Relaxed crystal structures

LiPd2Sn (Fm-3m), relaxed in PBE:
{"group": "Fm-3m", "cell": {"a": 6.35}, "sites": [["Li", "4a", 0, 0, 0], ["Pd", "8c", 0.25, 0.25, 0.25], ["Sn", "4b", 0.5, 0.5, 0.5]]}

LiPd2Al (Fm-3m), relaxed in PBE:
{"group": "Fm-3m", "cell": {"a": 6.035}, "sites": [["Li", "4a", 0, 0, 0], ["Pd", "8c", 0.25, 0.25, 0.25], ["Al", "4b", 0.5, 0.5, 0.5]]}

LiPtAl2 (Fm-3m), relaxed in PBE:
{"group": "Fm-3m", "cell": {"a": 6.089}, "sites": [["Li", "4a", 0, 0, 0], ["Al", "8c", 0.25, 0.25, 0.25], ["Pt", "4b", 0.5, 0.5, 0.5]]}

LiLaTe2 (Fm-3m), relaxed in PBE:
{"group": "Fm-3m", "cell": {"a": 7.742}, "sites": [["Li", "4a", 0, 0, 0], ["Te", "8c", 0.25, 0.25, 0.25], ["La", "4b", 0.5, 0.5, 0.5]]}

LiYTe2 (Fm-3m), relaxed in PBE:
{"group": "Fm-3m", "cell": {"a": 7.543}, "sites": [["Li", "4a", 0, 0, 0], ["Te", "8c", 0.25, 0.25, 0.25], ["Y", "4b", 0.5, 0.5, 0.5]]}

LiAcTe2 (Fm-3m), relaxed in PBE:
{"group": "Fm-3m", "cell": {"a": 7.921}, "sites": [["Li", "4a", 0, 0, 0], ["Te", "8c", 0.25, 0.25, 0.25], ["Ac", "4b", 0.5, 0.5, 0.5]]}

NaAcTe2 (Fm-3m), relaxed in PBE:
{"group": "Fm-3m", "cell": {"a": 8.036}, "sites": [["Na", "4a", 0, 0, 0], ["Te", "8c", 0.25, 0.25, 0.25], ["Ac", "4b", 0.5, 0.5, 0.5]]}

LiRhAl2 (Fm-3m), relaxed in PBE:
{"group": "Fm-3m", "cell": {"a": 6.033}, "sites": [["Li", "4a", 0, 0, 0], ["Al", "8c", 0.25, 0.25, 0.25], ["Rh", "4b", 0.5, 0.5, 0.5]]}

LiScPd2 (Fm-3m), relaxed in PBE:
{"group": "Fm-3m", "cell": {"a": 6.362}, "sites": [["Li", "4a", 0, 0, 0], ["Pd", "8c", 0.25, 0.25, 0.25], ["Sc", "4b", 0.5, 0.5, 0.5]]}

LiYPd2 (Fm-3m), relaxed in PBE:
{"group": "Fm-3m", "cell": {"a": 6.66}, "sites": [["Li", "4a", 0, 0, 0], ["Pd", "8c", 0.25, 0.25, 0.25], ["Y", "4b", 0.5, 0.5, 0.5]]}

LiThTe2 (Fm-3m), relaxed in PBE:
{"group": "Fm-3m", "cell": {"a": 7.599}, "sites": [["Li", "4a", 0, 0, 0], ["Te", "8c", 0.25, 0.25, 0.25], ["Th", "4b", 0.5, 0.5, 0.5]]}

LiPt2Al (Fm-3m), relaxed in PBE:
{"group": "Fm-3m", "cell": {"a": 6.016}, "sites": [["Li", "4a", 0, 0, 0], ["Pt", "8c", 0.25, 0.25, 0.25], ["Al", "4b", 0.5, 0.5, 0.5]]}
